Relaxed crystal structures

V5Se8 (C2/m), relaxed in revTPSS:
{"group": "C2/m", "cell": {"a": 11.88, "b": 6.925, "c": 8.289, "beta": 134.59}, "sites": [["V", "2a", 0, 0, 0], ["V", "4h", 0, 0.302, 0.5], ["V", "4i", 0.2789, 0, 0.0502], ["Se", "4i", 0.0149, 0, 0.3222], ["Se", "4i", 0.4327, 0, 0.6603], ["Se", "8j", 0.2103, 0.2551, 0.1748]]}

Eu3Ag2 (P4/mbm), relaxed in r2SCAN:
{"group": "P4/mbm", "cell": {"a": 8.396, "c": 4.357}, "sites": [["Eu", "2a", 0, 0, 0], ["Eu", "4h", 0.1662, 0.6662, 0.5], ["Ag", "4g", 0.377, 0.877, 0]]}

Sr3Ag2 (P4/mbm), relaxed in r2SCAN:
{"group": "P4/mbm", "cell": {"a": 8.585, "c": 4.709}, "sites": [["Sr", "2a", 0, 0, 0], ["Sr", "4h", 0.1659, 0.6659, 0.5], ["Ag", "4g", 0.3805, 0.8805, 0]]}

Sr3Ag2 (P4/mbm), relaxed in SCAN:
{"group": "P4/mbm", "cell": {"a": 8.486, "c": 4.652}, "sites": [["Sr", "2a", 0, 0, 0], ["Sr", "4h", 0.1654, 0.6654, 0.5], ["Ag", "4g", 0.3788, 0.8788, 0]]}
